Relaxed structures from a DFT study of Na on Hf's site in HfZrO4 (P21)

They can include metastable forms and reference structures, such as a clean host or a free molecule. Learned potentials proposed many of the starting structures, and made any amorphous part.

A periodic cell (Hf15NaO64Zr16, charge -3), relaxed in r2SCAN:
96
Lattice="-0.0046 0 10.5321 10.0993 0 5.2652 -0.0023 10.1551 5.266" pbc="T T T"
O 2.238 0.83 1.997
Zr 1.182 2.525 2.422
Zr 3.842 0.025 2.774
O 2.889 3.264 3.359
O 0.227 1.28 3.888
O 5.228 1.282 3.854
O 0.203 6.333 3.878
O 0.185 3.815 4.076
O 2.886 0.726 4.614
O 7.864 0.745 4.57
O 2.88 5.762 4.583
Hf 3.871 2.542 5.092
Hf 1.173 0.018 5.417
Hf 1.183 5.066 5.445
O 2.188 3.247 5.951
O 7.256 3.274 5.956
O 2.234 8.085 6.022
O 4.845 1.284 6.476
O 4.851 6.339 6.464
O 9.761 1.374 6.597
O 4.868 3.812 6.673
O 2.129 0.688 7.19
O 7.169 0.664 7.198
O 2.111 5.678 7.242
O 7.199 5.772 7.199
Zr 6.245 2.542 7.722
Zr 1.169 7.636 7.679
Zr 6.213 7.634 7.732
Zr 1.175 2.534 7.755
Zr 8.961 0.026 8.014
Zr 3.852 0.036 8.118
Zr 3.86 5.084 8.075
Zr 8.923 5.093 8.077
O 7.948 3.245 8.601
O 2.898 3.267 8.595
O 2.874 8.345 8.629
O 7.876 8.329 8.624
O 0.041 1.374 9.022
O 5.34 1.288 9.132
O 0.17 6.37 9.144
O 5.23 6.36 9.133
O 0.207 3.846 9.348
O 5.245 3.822 9.338
O 0.193 8.911 9.304
O 5.238 8.891 9.328
O 2.972 0.828 9.747
O 7.937 0.73 9.828
O 2.852 5.837 9.842
O 7.9 5.812 9.834
Hf 3.855 2.514 10.35
Hf 8.941 2.533 10.36
Hf 3.864 7.642 10.363
Hf 8.962 7.657 10.36
Hf 6.24 0.016 10.683
Hf 1.162 5.126 10.717
Hf 6.226 5.083 10.706
Hf 6.205 10.15 10.705
O 2.225 3.349 11.232
O 7.263 3.283 11.222
O 7.224 8.339 11.214
O 2.175 8.351 11.232
O 4.894 1.288 11.717
O 9.911 1.275 11.7
O 4.845 6.349 11.722
O 9.89 6.311 11.721
O 4.848 8.883 11.917
O 4.904 3.822 11.968
O 9.912 3.794 11.951
O 9.814 8.806 11.964
O 7.216 0.714 12.441
O 2.149 5.806 12.474
O 7.208 5.788 12.458
Zr 6.244 2.545 13.006
Zr 6.223 7.639 12.983
Zr 1.146 7.677 13.017
Zr 8.933 0.004 13.336
Zr 3.851 5.076 13.327
Zr 8.921 5.09 13.34
O 7.919 3.291 13.881
O 2.899 8.308 13.873
O 7.907 8.315 13.889
O 5.241 6.339 14.38
O 0.116 8.839 14.472
O 5.245 3.809 14.613
O 5.251 8.903 14.585
O 7.898 5.825 15.112
Hf 8.959 2.513 15.636
Hf 3.869 7.603 15.616
Hf 8.923 7.651 15.605
Na 1.194 10.119 15.942
Hf 6.226 5.072 15.966
O 7.235 8.35 16.497
O 9.884 6.394 17.018
O 9.884 8.916 17.138
O 9.931 3.874 17.187
O 4.856 8.898 17.186

A periodic cell (Hf15NaO64Zr16, charge -1), relaxed in r2SCAN:
96
Lattice="-0.0046 0 10.5321 10.0993 0 5.2652 -0.0023 10.1551 5.266" pbc="T T T"
Zr 1.114 2.609 2.412
O 2.88 3.238 3.33
O 0.24 1.271 3.84
O 5.278 1.263 3.855
O 0.204 6.327 3.879
O 0.19 3.813 4.048
O 2.837 0.753 4.455
O 7.913 0.739 4.586
O 2.876 5.749 4.562
Hf 3.873 2.546 5.064
Hf 1.174 0.02 5.407
Hf 1.18 5.077 5.442
O 2.201 3.239 5.951
O 7.241 3.244 5.972
O 2.204 8.016 6.004
O 4.841 1.235 6.403
O 4.84 6.307 6.451
O 9.789 1.383 6.599
O 4.863 3.768 6.677
O 7.129 0.646 7.225
O 7.198 5.777 7.178
O 2.175 0.703 7.269
O 2.101 5.627 7.254
Zr 6.229 2.508 7.736
Zr 1.176 2.574 7.748
Zr 1.172 7.62 7.682
Zr 6.229 7.602 7.716
Zr 8.955 0.021 8.015
Zr 3.857 5.037 8.063
Zr 8.907 5.113 8.075
Zr 3.966 10.147 8.073
O 7.937 3.253 8.589
O 7.856 8.337 8.622
O 2.87 8.386 8.61
O 2.9 3.187 8.685
O 0.059 1.382 9.004
O 5.008 1.256 9.132
O 5.215 6.344 9.11
O 0.165 6.386 9.148
O 5.288 3.812 9.332
O 0.22 3.862 9.345
O 0.191 8.928 9.318
O 5.233 8.886 9.317
O 7.86 0.789 9.789
O 2.842 5.846 9.819
O 7.899 5.83 9.818
Hf 8.931 2.546 10.349
Hf 3.856 7.609 10.333
Hf 8.956 7.641 10.357
Hf 3.909 2.643 10.48
Hf 6.23 0.003 10.682
O 2.774 0.896 10.679
Hf 6.242 5.104 10.693
Hf 1.152 5.158 10.712
Hf 6.264 10.138 10.679
O 7.274 3.302 11.227
O 7.229 8.325 11.215
O 2.229 3.451 11.298
O 2.229 8.413 11.253
O 4.983 1.318 11.749
O 9.942 1.281 11.667
O 4.851 6.348 11.707
O 9.886 6.311 11.727
O 9.904 3.802 11.925
O 4.878 8.854 11.898
O 4.905 3.832 11.95
O 9.81 8.8 11.981
O 2.407 0.885 12.143
O 7.253 0.717 12.434
O 7.212 5.775 12.456
O 2.154 5.873 12.461
Zr 6.284 2.553 13.004
Zr 6.259 7.601 13.001
Zr 1.137 7.685 13.017
Zr 3.917 10.066 13.202
Zr 8.947 0.005 13.317
Zr 3.826 5.081 13.313
Zr 8.935 5.094 13.339
O 7.943 3.292 13.898
O 7.919 8.327 13.893
O 2.875 8.379 13.912
O 5.219 6.331 14.368
O 0.09 8.816 14.452
O 5.239 3.799 14.593
O 5.259 8.892 14.561
O 7.884 5.832 15.103
Hf 8.966 2.522 15.624
Hf 3.865 7.583 15.616
Hf 8.918 7.653 15.608
Na 0.972 10.026 15.925
Hf 6.226 5.048 15.957
O 7.233 8.371 16.493
O 9.875 6.408 17.024
O 9.904 8.925 17.13
O 9.916 3.894 17.179
O 4.852 8.885 17.173

A periodic cell (Hf15NaO64Zr16, charge +1), relaxed in r2SCAN:
96
Lattice="-0.0046 0 10.5321 10.0993 0 5.2652 -0.0023 10.1551 5.266" pbc="T T T"
O 2.22 0.816 2.046
Zr 1.155 2.533 2.456
Zr 3.874 0.013 2.783
O 2.891 3.271 3.359
O 5.264 1.279 3.849
O 0.188 6.376 3.878
O 0.194 1.272 3.965
O 0.182 3.827 4.057
O 2.854 5.795 4.533
O 2.856 0.743 4.572
Hf 3.916 2.55 5.07
Hf 1.139 0.013 5.437
Hf 1.156 5.119 5.411
O 2.222 3.296 5.923
O 7.234 3.289 5.995
O 2.193 7.982 6.035
O 4.895 1.265 6.415
O 4.821 6.338 6.458
O 9.762 1.363 6.629
O 4.869 3.794 6.674
O 2.22 0.79 7.089
O 7.18 0.685 7.183
O 2.076 5.62 7.245
O 7.181 5.795 7.178
Zr 1.272 2.654 7.629
Zr 1.146 7.578 7.738
Zr 6.155 7.612 7.707
Zr 6.222 2.53 7.76
Zr 8.952 0.011 8.05
Zr 3.857 5.095 8.058
Zr 8.897 5.117 8.079
O 2.936 3.293 8.623
O 7.932 3.258 8.618
O 2.875 8.334 8.614
O 7.85 8.273 8.611
O 5.097 1.275 9.113
O 0.147 6.278 9.145
O 5.218 6.36 9.127
O 0.187 3.668 9.331
O 5.279 3.836 9.338
O 0.19 8.869 9.33
O 5.243 8.898 9.316
O 1.31 1.316 9.36
O 2.628 0.931 9.716
O 7.857 0.78 9.828
O 2.829 5.846 9.826
O 7.909 5.828 9.837
Hf 3.865 7.63 10.346
Hf 8.92 2.552 10.37
Hf 3.907 2.664 10.396
Hf 8.973 7.665 10.38
Hf 6.185 0.008 10.663
Hf 1.152 5.09 10.714
Hf 6.246 5.118 10.698
Hf 6.289 10.154 10.664
O 7.253 3.297 11.249
O 7.24 8.359 11.208
O 2.231 3.364 11.274
O 2.225 8.418 11.268
O 4.802 1.286 11.667
O 9.864 6.313 11.729
O 4.849 6.368 11.718
O 9.882 1.276 11.894
O 4.873 3.832 11.928
O 9.902 3.811 11.894
O 4.886 8.902 11.892
O 9.803 8.772 12.019
O 2.142 5.845 12.441
O 7.104 0.691 12.454
O 7.197 5.785 12.467
Zr 6.234 2.565 12.993
Zr 6.235 7.626 12.99
Zr 1.133 7.674 13.009
Zr 3.896 10.138 13.213
Zr 8.887 5.038 13.323
Zr 3.832 5.093 13.309
O 7.918 3.232 13.905
O 7.896 8.323 13.905
O 2.841 8.424 13.907
O 5.215 6.356 14.384
O 0.072 8.925 14.451
O 5.229 8.912 14.546
O 5.252 3.82 14.587
O 8.074 0.744 15.047
O 7.874 5.798 15.099
Hf 3.854 7.596 15.598
Hf 8.899 7.6 15.603
Hf 8.875 2.565 15.75
Hf 6.193 5.087 15.963
Na 1.155 9.933 16.147
O 7.255 8.405 16.523
O 9.881 6.378 17.015
O 4.811 8.887 17.145
O 9.897 8.881 17.115
O 9.911 3.867 17.189
Zr 8.767 9.985 18.488

A periodic cell (Hf15NaO64Zr16, charge +3), relaxed in r2SCAN:
96
Lattice="-0.0046 0 10.5321 10.0993 0 5.2652 -0.0023 10.1551 5.266" pbc="T T T"
Zr 1.049 2.642 2.566
O 2.328 0.887 2.878
O 2.804 3.39 3.448
O 5.197 1.26 3.854
O 0.2 6.315 3.882
O 0.118 1.281 3.953
O 0.144 3.819 4.085
O 2.685 0.802 4.333
O 7.891 0.737 4.579
Hf 3.909 2.62 5.091
Hf 1.19 5.083 5.434
O 7.238 3.219 5.976
O 2.246 3.344 6.022
O 4.79 1.228 6.389
O 4.87 6.277 6.413
O 9.837 1.369 6.663
O 4.87 3.757 6.676
O 2.16 0.72 7.137
O 2.195 5.908 7.113
O 7.143 0.656 7.199
O 7.219 5.75 7.164
Zr 1.126 2.548 7.75
Zr 6.236 2.497 7.74
Zr 6.289 7.517 7.744
Zr 1.065 7.544 7.857
Zr 3.836 5.045 8.021
Zr 4.079 10.005 7.96
Zr 8.908 5.107 8.09
O 2.881 8.312 8.428
O 7.901 3.27 8.626
O 7.879 8.327 8.636
O 2.851 3.183 8.692
O 0.071 1.355 9.044
O 5.088 1.25 9.112
O 5.179 6.305 9.075
O 0.138 6.317 9.163
O 0.191 3.823 9.345
O 5.238 3.801 9.335
O 5.223 8.85 9.306
O 0.168 8.884 9.341
O 7.84 0.775 9.775
O 2.784 5.818 9.771
O 7.864 5.859 9.812
O 2.979 0.492 10.044
Hf 3.833 7.567 10.318
Hf 8.883 2.544 10.381
Hf 3.919 2.611 10.421
Hf 8.989 7.635 10.358
Na 0.89 0.054 10.614
Hf 1.143 5.066 10.729
Hf 6.216 5.08 10.68
Hf 6.225 10.149 10.678
Hf 1.012 10.136 10.753
O 2.215 8.413 11.206
O 7.288 8.378 11.221
O 2.19 3.198 11.323
O 7.214 3.28 11.255
O 4.853 1.248 11.713
O 4.841 6.344 11.672
O 9.902 6.305 11.742
O 9.835 1.267 11.753
O 4.833 3.799 11.943
O 9.905 3.795 11.93
O 4.869 8.851 11.879
O 10 8.786 11.971
O 7.167 0.682 12.444
O 2.156 5.798 12.422
O 7.188 5.767 12.438
Zr 6.279 7.62 12.937
Zr 6.226 2.528 13.013
Zr 1.143 7.643 13.013
Zr 3.872 10.073 13.193
Zr 8.873 5.042 13.324
Zr 3.827 5.102 13.314
Zr 8.947 10.153 13.276
Zr 8.908 0.002 13.358
O 7.902 3.253 13.906
O 2.894 8.315 13.897
O 7.958 8.288 13.859
O 5.238 6.361 14.359
O 0.125 8.805 14.461
O 5.309 8.886 14.511
O 5.226 3.822 14.588
O 7.879 5.802 15.094
O 2.822 5.932 15.081
Hf 4.036 7.569 15.508
Hf 8.897 7.597 15.628
Hf 8.969 2.497 15.655
Hf 6.251 10.151 15.928
Hf 6.253 5.014 15.962
O 2.983 9.637 16.283
O 7.262 8.352 16.495
O 9.899 6.374 17.016
O 4.971 8.768 17.122
O 9.884 3.872 17.199
O 9.873 8.895 17.153

A periodic cell (Hf15NaO64Zr16, charge -2, atomic moments summing to 0.8 μB), relaxed in r2SCAN:
96
Lattice="-0.0046 0 10.5321 10.0993 0 5.2652 -0.0023 10.1551 5.266" pbc="T T T"
O 2.234 0.815 1.993
Zr 1.18 2.522 2.426
Zr 3.842 0.007 2.78
O 2.891 3.263 3.355
O 5.218 1.276 3.831
O 0.222 1.278 3.891
O 0.208 6.336 3.881
O 0.186 3.815 4.07
O 2.87 0.728 4.627
O 7.872 0.753 4.566
O 2.882 5.758 4.578
Hf 3.869 2.545 5.083
Hf 1.157 0.011 5.423
Hf 1.18 5.072 5.442
O 2.189 3.245 5.958
O 7.258 3.269 5.959
O 2.218 8.069 6.012
O 4.856 1.266 6.446
O 4.846 6.327 6.465
O 9.749 1.377 6.605
O 4.87 3.795 6.674
O 7.155 0.653 7.204
O 2.107 5.657 7.248
O 7.201 5.776 7.196
O 2.162 0.701 7.271
Zr 6.257 2.531 7.717
Zr 1.167 7.637 7.678
Zr 6.217 7.63 7.733
Zr 1.157 2.567 7.751
Zr 8.959 0.026 8.014
Zr 3.865 5.079 8.059
Zr 8.929 5.099 8.072
O 2.911 3.212 8.617
O 7.948 3.249 8.598
O 2.871 8.336 8.628
O 7.873 8.341 8.624
O 0.058 1.375 9.033
O 5.268 1.285 9.118
O 5.225 6.356 9.122
O 0.174 6.378 9.151
O 5.26 3.837 9.334
O 0.215 3.853 9.339
O 0.193 8.919 9.315
O 5.226 8.884 9.335
O 7.919 0.745 9.824
O 2.896 0.841 9.777
O 2.859 5.817 9.837
O 7.907 5.822 9.827
Hf 8.939 2.539 10.353
Hf 3.907 2.614 10.379
Hf 3.856 7.621 10.356
Hf 8.969 7.66 10.36
Hf 6.243 0.009 10.683
Hf 1.16 5.131 10.723
Hf 6.246 5.1 10.702
Hf 6.225 10.138 10.684
O 7.255 3.281 11.217
O 2.235 3.355 11.239
O 7.227 8.334 11.215
O 2.188 8.367 11.244
O 4.853 1.272 11.673
O 9.928 1.283 11.709
O 4.855 6.347 11.719
O 9.892 6.316 11.726
O 9.899 3.803 11.938
O 4.859 8.872 11.919
O 4.897 3.816 11.952
O 9.813 8.808 11.969
O 7.203 0.718 12.441
O 2.155 5.822 12.469
O 7.211 5.785 12.459
Zr 6.256 2.546 13.006
Zr 6.242 7.623 12.992
Zr 1.153 7.685 13.028
Zr 8.937 0.009 13.344
Zr 3.848 5.081 13.328
Zr 8.929 5.101 13.342
Zr 3.92 10.153 13.297
O 7.923 3.29 13.877
O 2.908 8.328 13.877
O 7.913 8.315 13.894
O 5.239 6.342 14.383
O 0.112 8.844 14.472
O 5.249 3.809 14.605
O 5.244 8.91 14.585
O 7.899 5.824 15.111
Hf 8.966 2.518 15.637
Hf 3.863 7.594 15.619
Hf 8.922 7.649 15.614
Hf 6.231 5.067 15.968
Na 1.13 10.103 15.976
O 7.231 8.354 16.496
O 9.885 6.399 17.025
O 9.888 8.921 17.147
O 9.941 3.875 17.183
O 4.848 8.89 17.189

A periodic cell (Hf15NaO64Zr16, atomic moments summing to 0.9 μB), relaxed in r2SCAN:
96
Lattice="-0.0046 0 10.5321 10.0993 0 5.2652 -0.0023 10.1551 5.266" pbc="T T T"
Zr 1.085 2.64 2.458
O 2.881 3.244 3.309
O 0.241 1.272 3.843
O 5.286 1.257 3.853
O 0.208 6.318 3.875
O 0.189 3.812 4.053
O 2.84 0.75 4.449
O 7.927 0.738 4.584
O 2.877 5.757 4.555
Hf 3.879 2.54 5.061
Hf 1.174 0.014 5.41
Hf 1.184 5.082 5.445
O 2.21 3.24 5.946
O 7.246 3.243 5.972
O 2.202 8.053 6.005
O 4.849 1.235 6.401
O 4.842 6.307 6.45
O 9.815 1.386 6.606
O 4.862 3.764 6.679
O 7.136 0.655 7.224
O 2.107 5.642 7.248
O 7.197 5.776 7.176
O 2.176 0.712 7.269
Zr 6.238 2.511 7.726
Zr 1.175 2.575 7.74
Zr 1.172 7.634 7.673
Zr 6.24 7.596 7.71
Zr 8.959 0.014 8.012
Zr 3.863 5.058 8.046
Zr 8.905 5.118 8.072
Zr 3.998 10.113 8.116
O 7.944 3.257 8.587
O 7.855 8.342 8.611
O 2.879 8.379 8.613
O 2.897 3.192 8.704
O 0.094 1.363 9.024
O 4.972 1.262 9.139
O 0.176 6.383 9.147
O 5.217 6.351 9.109
O 5.304 3.829 9.324
O 0.223 3.853 9.344
O 0.199 8.928 9.309
O 5.233 8.888 9.319
O 7.853 0.796 9.787
O 2.852 5.831 9.821
O 7.904 5.834 9.812
Hf 3.853 7.594 10.341
Hf 8.956 7.64 10.35
Hf 8.924 2.544 10.354
Hf 3.97 2.697 10.45
Hf 6.258 5.121 10.7
Hf 1.147 5.162 10.698
Hf 6.28 10.135 10.689
O 2.763 0.914 10.797
O 7.268 3.302 11.229
O 7.229 8.327 11.214
O 2.236 3.407 11.285
O 2.236 8.415 11.259
O 4.945 1.304 11.732
O 9.94 1.278 11.676
O 4.857 6.348 11.713
O 9.897 6.317 11.726
O 4.903 3.835 11.938
O 9.909 3.801 11.925
O 4.884 8.851 11.896
O 9.807 8.805 11.969
O 2.352 0.844 12.155
O 7.234 0.721 12.438
O 2.162 5.849 12.448
O 7.218 5.782 12.459
Zr 6.292 2.555 13.005
Zr 6.265 7.607 13.008
Zr 1.138 7.676 13.016
Zr 3.918 10.064 13.183
Zr 8.95 0.005 13.315
Zr 3.843 5.097 13.321
Zr 8.942 5.1 13.335
O 7.949 3.285 13.89
O 7.927 8.331 13.889
O 2.866 8.4 13.921
O 5.225 6.336 14.373
O 0.074 8.798 14.424
O 5.239 3.797 14.591
O 5.255 8.899 14.56
O 7.89 5.827 15.098
Hf 8.971 2.515 15.623
Hf 3.862 7.586 15.617
Hf 8.924 7.651 15.603
Na 0.953 10.008 15.889
Hf 6.237 10.143 15.949
Hf 6.233 5.048 15.956
O 7.237 8.369 16.486
O 9.881 6.405 17.018
O 9.907 8.921 17.122
O 9.925 3.894 17.181
O 4.852 8.883 17.176

A periodic cell (Hf15NaO64Zr16, charge +2, atomic moments summing to 0.9 μB), relaxed in r2SCAN:
96
Lattice="-0.0046 0 10.5321 10.0993 0 5.2652 -0.0023 10.1551 5.266" pbc="T T T"
Zr 1.058 2.651 2.564
O 2.309 0.866 2.862
O 2.817 3.386 3.436
O 5.199 1.261 3.849
O 0.205 6.318 3.883
O 0.12 1.286 3.958
O 0.147 3.821 4.086
O 2.68 0.787 4.306
O 7.903 0.733 4.593
O 2.835 5.923 4.552
Hf 3.904 2.626 5.092
Hf 1.191 5.085 5.439
O 7.231 3.211 5.979
O 2.237 3.341 6.016
O 4.782 1.217 6.374
O 4.882 6.264 6.404
O 9.808 1.383 6.676
O 4.869 3.748 6.681
O 2.159 0.718 7.147
O 2.196 5.915 7.115
O 7.125 0.644 7.219
O 7.222 5.751 7.168
Zr 6.295 7.525 7.732
Zr 6.239 2.491 7.751
Zr 1.133 2.556 7.752
Zr 1.065 7.554 7.86
Zr 8.947 0.002 8.02
Zr 3.836 5.048 8.017
Zr 4.085 10.013 7.968
Zr 8.909 5.11 8.093
O 2.884 8.315 8.431
O 7.903 3.274 8.622
O 7.892 8.322 8.617
O 2.857 3.189 8.684
O 0.068 1.361 9.043
O 5.046 1.254 9.099
O 5.179 6.312 9.066
O 0.145 6.322 9.164
O 0.185 3.829 9.345
O 5.236 3.81 9.338
O 5.224 8.856 9.31
O 0.166 8.887 9.351
O 7.837 0.776 9.782
O 2.793 5.808 9.78
O 7.869 5.861 9.812
O 2.954 0.457 10.056
Hf 3.831 7.563 10.313
Hf 8.881 2.543 10.377
Hf 3.915 2.632 10.421
Hf 8.99 7.642 10.353
Na 0.851 0.09 10.641
Hf 1.142 5.065 10.73
Hf 6.226 5.086 10.678
Hf 6.234 10.146 10.683
Hf 1.012 10.142 10.758
O 7.21 3.277 11.246
O 2.223 8.417 11.206
O 7.294 8.379 11.221
O 2.175 3.185 11.31
O 4.834 1.243 11.703
O 4.844 6.342 11.666
O 9.906 6.316 11.742
O 9.835 1.27 11.754
O 4.834 3.8 11.938
O 9.907 3.801 11.934
O 4.878 8.844 11.878
O 10.014 8.798 11.977
O 2.154 5.794 12.427
O 7.188 5.764 12.44
O 7.155 0.68 12.457
Zr 6.3 7.62 12.932
Zr 6.232 2.53 13.004
Zr 1.148 7.646 13.019
Zr 3.882 10.064 13.179
Zr 8.875 5.045 13.328
Zr 3.824 5.094 13.309
Zr 8.907 0.001 13.36
O 7.898 3.261 13.898
O 2.903 8.307 13.897
O 7.972 8.279 13.851
O 5.245 6.353 14.351
O 0.137 8.81 14.473
O 5.309 8.885 14.508
O 5.225 3.82 14.591
O 7.887 5.8 15.097
Hf 4.059 7.541 15.5
Hf 8.89 7.598 15.633
Hf 8.958 2.507 15.653
Hf 6.252 10.139 15.932
Hf 6.268 5.001 15.967
O 2.956 9.633 16.27
O 7.256 8.351 16.475
O 9.901 6.382 17.02
O 4.954 8.767 17.136
O 9.89 3.881 17.202
O 9.886 8.901 17.163

A periodic cell (Hf15NaO64Zr16, atomic moments summing to 0.8 μB), relaxed in r2SCAN:
96
Lattice="-0.0046 0 10.5321 10.0993 0 5.2652 -0.0023 10.1551 5.266" pbc="T T T"
O 2.312 0.931 1.872
Zr 1.146 2.528 2.447
Zr 3.834 0.064 2.756
O 2.851 3.315 3.378
O 5.214 1.269 3.839
O 0.162 1.26 3.887
O 0.197 6.329 3.874
O 0.16 3.805 4.081
O 2.825 0.762 4.561
O 7.883 0.761 4.577
O 2.863 5.833 4.596
Hf 3.853 2.547 5.081
Hf 1.13 0.048 5.416
Hf 1.178 5.064 5.436
O 7.233 3.248 5.994
O 2.193 3.27 5.987
O 2.338 8.229 6.107
O 4.817 1.229 6.425
O 4.858 6.325 6.448
O 9.741 1.369 6.616
O 4.852 3.781 6.679
O 2.082 0.735 7.242
O 7.094 0.668 7.226
O 2.102 5.711 7.239
O 7.194 5.772 7.193
Zr 6.266 2.539 7.658
Zr 1.148 2.603 7.76
Zr 1.072 7.611 7.758
Zr 6.222 7.609 7.754
Zr 8.934 0.025 8.001
Zr 3.822 5.049 8.056
Zr 8.907 5.094 8.082
O 7.907 3.276 8.605
O 7.886 8.345 8.617
O 2.818 8.369 8.553
O 2.875 3.242 8.688
O 0.095 1.382 9.061
O 5.2 6.319 9.106
O 4.882 1.14 9.188
O 0.137 6.372 9.162
O 0.202 3.865 9.345
O 0.183 8.908 9.334
O 5.215 8.867 9.308
O 5.261 3.764 9.359
O 3.519 0.734 9.702
O 7.77 0.818 9.77
O 7.889 5.849 9.825
O 2.818 5.851 9.827
Hf 3.88 7.59 10.327
Hf 8.896 2.55 10.36
Hf 8.973 7.667 10.353
Hf 3.881 2.699 10.497
Na 1.201 0.022 10.656
Hf 1.137 5.136 10.73
Hf 6.249 5.087 10.694
Hf 6.225 10.137 10.656
O 7.275 8.374 11.223
O 7.251 3.307 11.255
O 2.195 3.399 11.267
O 2.315 8.501 11.32
O 4.941 1.332 11.717
O 9.876 1.293 11.704
O 4.855 6.34 11.702
O 9.911 6.34 11.721
O 9.891 3.821 11.938
O 4.915 8.806 11.857
O 4.873 3.839 11.975
O 9.878 8.827 11.961
O 7.214 5.783 12.449
O 7.224 0.694 12.458
O 2.155 5.867 12.452
Zr 6.255 2.542 13.023
Zr 6.287 7.613 12.977
Zr 1.097 7.659 13.019
Zr 3.743 9.949 13.044
Zr 3.815 5.095 13.342
Zr 8.904 5.077 13.343
Zr 8.956 0.023 13.355
O 7.926 3.286 13.913
O 7.949 8.316 13.886
O 2.843 8.302 13.962
O 5.247 6.322 14.374
O 0.139 8.845 14.489
O 5.303 8.863 14.516
O 5.237 3.8 14.613
O 7.877 5.829 15.11
Hf 8.979 2.517 15.638
Hf 4.01 7.589 15.571
Hf 8.9 7.641 15.628
Hf 6.22 5.059 15.967
Hf 6.231 10.119 16.007
O 7.215 8.347 16.506
O 9.875 6.402 17.027
O 9.897 8.918 17.143
O 9.916 3.87 17.191
O 4.83 8.888 17.17
